Relaxed structures: P63/mmc Co(0001) on I4/mmm NbGa3(101)

10 cells of Co(0001) on 3 of NbGa3(101), with [11-20] along [11-1]; the film is strained by +4.0% and −1.9% in the plane and −1.1% along its normal. The learned potential PET-MAD placed the film on the substrate, for up to three pairs of terminations. DFT then relaxed up to 6 Å on each side of the interface, with the rest of the substrate held and the rest of the film rigid, and the same atoms of each slab alone.

The interface (Co60Ga36Nb12), relaxed in r2SCAN+rVV10:
108
Lattice="-1.8895 4.738 0 -9.4473 -4.738 0 0 0 38.4" pbc="T T F"
Ga -7.553 -1.026 7.004
Ga -3.774 -1.026 7.004
Ga -1.885 3.712 7.004
Ga -9.446 -2.684 7.653
Ga -5.667 -2.684 7.653
Ga -3.778 2.054 7.653
Nb -9.446 0.205 8.614
Nb -5.667 0.205 8.614
Nb -1.888 0.205 8.614
Ga -7.557 -1.8 9.544
Ga -3.778 -1.8 9.544
Ga -1.888 2.938 9.544
Ga -9.446 -3.784 10.335
Ga -7.556 0.954 10.335
Ga -3.777 0.954 10.335
Ga -9.448 -1.023 11.228
Ga -5.669 -1.023 11.228
Ga -3.779 3.715 11.228
Nb -7.558 -3.014 12.098
Nb -5.668 1.724 12.098
Nb -1.89 1.724 12.098
Ga -7.558 -0.268 12.964
Ga -3.779 -0.268 12.964
Ga -1.89 4.47 12.964
Ga -9.447 -2.26 13.831
Ga -5.668 -2.26 13.831
Ga -3.779 2.478 13.831
Ga -9.455 0.476 14.702
Ga -5.675 0.468 14.7
Ga -1.873 0.482 14.688
Nb -3.785 -1.527 15.545
Nb -7.555 -1.526 15.574
Nb -1.882 3.226 15.553
Ga -9.443 -3.495 16.44
Ga -7.574 1.193 16.422
Ga -3.757 1.218 16.376
Ga -5.656 -0.836 17.336
Ga -1.887 -0.766 17.271
Ga -9.452 -0.749 17.343
Ga -5.628 1.849 18.087
Ga -1.934 1.934 18.187
Ga -7.554 -2.873 18.251
Nb -3.74 -0.049 19.011
Nb -7.512 -0.152 19.137
Nb -0.072 0.004 19.078
Ga -5.504 -2.198 19.694
Ga -9.516 -1.988 19.691
Ga -3.871 2.741 19.673
Co -7.579 -3.421 21.229
Co -2.036 -0.214 21.406
Co -4.602 0.373 21.407
Co -10.922 -0.712 21.531
Co -5.557 2.751 21.541
Co -8.533 -1.018 21.618
Co -7.042 0.9 21.575
Co -10.002 -3.133 21.67
Co -6.169 -1.392 21.717
Co -2.948 2.088 21.695
Co -3.511 -0.55 23.426
Co -8.898 -3.993 23.494
Co -5.013 -2.451 23.543
Co -7.487 -2.059 23.511
Co -9.908 -1.607 23.546
Co -8.406 0.37 23.49
Co -4.464 1.787 23.497
Co -2.916 3.65 23.493
Co -5.968 -0.066 23.579
Co -1.936 1.212 23.571
Co -9.981 -3.012 25.546
Co -6.043 -1.563 25.538
Co -8.487 -1.09 25.528
Co -10.943 -0.641 25.538
Co -2.064 -0.181 25.549
Co -4.507 0.318 25.539
Co -2.998 2.205 25.535
Co -5.466 2.698 25.527
Co -7.545 -3.468 25.564
Co -6.988 0.808 25.552
Co -8.934 -3.939 27.499
Co -7.423 -2.044 27.499
Co -9.879 -1.57 27.499
Co -3.455 -0.623 27.499
Co -5.911 -0.149 27.499
Co -8.368 0.325 27.499
Co -1.943 1.273 27.499
Co -4.4 1.746 27.499
Co -6.856 2.22 27.499
Co -2.888 3.641 27.499
Co -7.612 -3.465 29.478
Co -10.068 -2.992 29.478
Co -6.1 -1.57 29.478
Co -8.556 -1.096 29.478
Co -11.013 -0.623 29.478
Co -2.132 -0.149 29.478
Co -4.588 0.325 29.478
Co -7.045 0.799 29.478
Co -3.077 2.22 29.478
Co -5.533 2.694 29.478
Co -8.934 -3.939 31.457
Co -7.423 -2.044 31.457
Co -9.879 -1.57 31.457
Co -3.455 -0.623 31.457
Co -5.911 -0.149 31.457
Co -8.368 0.325 31.457
Co -1.943 1.273 31.457
Co -4.4 1.746 31.457
Co -6.856 2.22 31.457
Co -2.888 3.641 31.457

The strained slab of P63/mmc Co(0001) alone (Co60), relaxed in r2SCAN+rVV10:
60
Lattice="-1.8895 4.738 0 -9.4473 -4.738 0 0 0 23.04" pbc="T T F"
Co -7.569 -3.487 6.599
Co -10.025 -3.013 6.599
Co -6.057 -1.592 6.599
Co -8.513 -1.118 6.599
Co -10.97 -0.644 6.599
Co -2.089 -0.17 6.599
Co -4.545 0.303 6.599
Co -7.002 0.777 6.599
Co -3.034 2.199 6.599
Co -5.49 2.673 6.599
Co -8.951 -3.944 8.511
Co -7.439 -2.049 8.511
Co -9.896 -1.575 8.511
Co -3.472 -0.628 8.511
Co -5.928 -0.154 8.511
Co -8.384 0.32 8.511
Co -1.96 1.268 8.511
Co -4.416 1.741 8.511
Co -6.873 2.215 8.511
Co -2.905 3.636 8.511
Co -7.525 -3.491 10.553
Co -9.981 -3.018 10.553
Co -6.013 -1.596 10.553
Co -8.47 -1.122 10.553
Co -10.926 -0.649 10.553
Co -2.045 -0.175 10.553
Co -4.502 0.299 10.553
Co -6.958 0.773 10.553
Co -2.99 2.194 10.553
Co -5.446 2.668 10.553
Co -8.913 -3.96 12.509
Co -7.402 -2.064 12.509
Co -9.858 -1.591 12.509
Co -3.434 -0.643 12.509
Co -5.89 -0.169 12.509
Co -8.347 0.304 12.509
Co -1.922 1.252 12.509
Co -4.379 1.726 12.509
Co -6.835 2.2 12.509
Co -2.867 3.621 12.509
Co -7.591 -3.486 14.488
Co -10.047 -3.012 14.488
Co -6.079 -1.591 14.488
Co -8.535 -1.117 14.488
Co -10.992 -0.643 14.488
Co -2.111 -0.169 14.488
Co -4.568 0.304 14.488
Co -7.024 0.778 14.488
Co -3.056 2.2 14.488
Co -5.512 2.673 14.488
Co -8.913 -3.96 16.467
Co -7.402 -2.064 16.467
Co -9.858 -1.591 16.467
Co -3.434 -0.643 16.467
Co -5.89 -0.169 16.467
Co -8.347 0.304 16.467
Co -1.922 1.252 16.467
Co -4.379 1.726 16.467
Co -6.835 2.2 16.467
Co -2.867 3.621 16.467

The interface (Co60Ga36Nb12), relaxed in r2SCAN+rVV10:
108
Lattice="-1.8895 4.738 0 -9.4473 -4.738 0 0 0 38.4" pbc="T T F"
Ga -9.447 -4.136 6.969
Ga -7.557 0.602 6.969
Ga -3.778 0.602 6.969
Nb -9.446 -1.219 7.907
Nb -5.667 -1.219 7.907
Nb -3.778 3.519 7.907
Ga -7.555 -3.157 8.467
Ga -5.666 1.581 8.467
Ga -1.887 1.581 8.467
Ga -7.555 -0.415 9.562
Ga -3.776 -0.415 9.562
Ga -1.887 4.323 9.562
Ga -9.447 -2.505 10.389
Ga -5.668 -2.505 10.389
Ga -3.779 2.233 10.389
Nb -9.447 0.219 11.329
Nb -5.669 0.219 11.329
Nb -1.89 0.219 11.329
Ga -7.558 -1.775 12.153
Ga -3.779 -1.775 12.153
Ga -1.89 2.963 12.153
Ga -9.447 -3.768 13.019
Ga -7.558 0.971 13.019
Ga -3.779 0.971 13.019
Ga -9.447 -1.022 13.886
Ga -5.668 -1.022 13.886
Ga -3.779 3.716 13.886
Nb -1.872 1.713 14.741
Nb -7.546 -3.013 14.752
Nb -5.66 1.713 14.769
Ga -3.75 -0.3 15.642
Ga -1.896 4.447 15.622
Ga -7.51 -0.298 15.66
Ga -9.43 -2.311 16.498
Ga -5.666 -2.325 16.542
Ga -3.719 2.408 16.478
Ga -9.442 0.453 17.215
Ga -5.615 0.436 17.401
Ga -1.833 0.512 17.367
Nb -3.678 -1.591 18.132
Nb -7.605 -1.551 18.245
Nb -1.838 3.207 18.182
Ga -3.735 1.252 19.298
Ga -9.619 -3.121 19.442
Ga -7.065 1.285 19.422
Ga -9.399 0.23 19.616
Ga -1.831 -0.56 19.713
Ga -5.547 -0.875 19.78
Co -1.651 1.789 21.433
Co -3.236 -0.069 21.528
Co -4.061 2.368 21.525
Co -8.495 -3.387 21.59
Co -4.585 -2.04 21.614
Co -7.046 -1.501 21.588
Co -9.486 -1.16 21.567
Co -8.017 0.809 21.62
Co -2.401 4.207 21.591
Co -5.576 0.479 21.667
Co -5.991 -2.46 23.523
Co -8.427 -1.977 23.533
Co -2.018 -0.985 23.459
Co -4.49 -0.551 23.531
Co -6.931 -0.085 23.544
Co -9.413 0.359 23.516
Co -0.522 0.908 23.48
Co -2.983 1.359 23.459
Co -1.46 3.206 23.499
Co -5.41 1.845 23.566
Co -8.518 -3.401 25.541
Co -9.461 -1.036 25.547
Co -3.036 -0.075 25.522
Co -5.491 0.404 25.55
Co -7.959 0.863 25.545
Co -1.53 1.81 25.537
Co -3.971 2.303 25.536
Co -2.463 4.19 25.509
Co -4.552 -1.97 25.557
Co -7.003 -1.504 25.556
Co -5.94 -2.442 27.495
Co -8.397 -1.969 27.495
Co -4.429 -0.547 27.495
Co -6.885 -0.074 27.495
Co -9.341 0.4 27.495
Co -0.461 0.874 27.495
Co -2.917 1.348 27.495
Co -5.373 1.822 27.495
Co -1.405 3.243 27.495
Co -3.862 3.717 27.495
Co -8.586 -3.39 29.474
Co -4.618 -1.969 29.474
Co -7.074 -1.495 29.474
Co -9.53 -1.021 29.474
Co -3.106 -0.073 29.474
Co -5.562 0.4 29.474
Co -8.019 0.874 29.474
Co -1.595 1.822 29.474
Co -4.051 2.296 29.474
Co -2.539 4.191 29.474
Co -5.94 -2.442 31.452
Co -8.397 -1.969 31.452
Co -4.429 -0.547 31.452
Co -6.885 -0.074 31.452
Co -9.341 0.4 31.452
Co -0.461 0.874 31.452
Co -2.917 1.348 31.452
Co -5.373 1.822 31.452
Co -1.405 3.243 31.452
Co -3.862 3.717 31.452
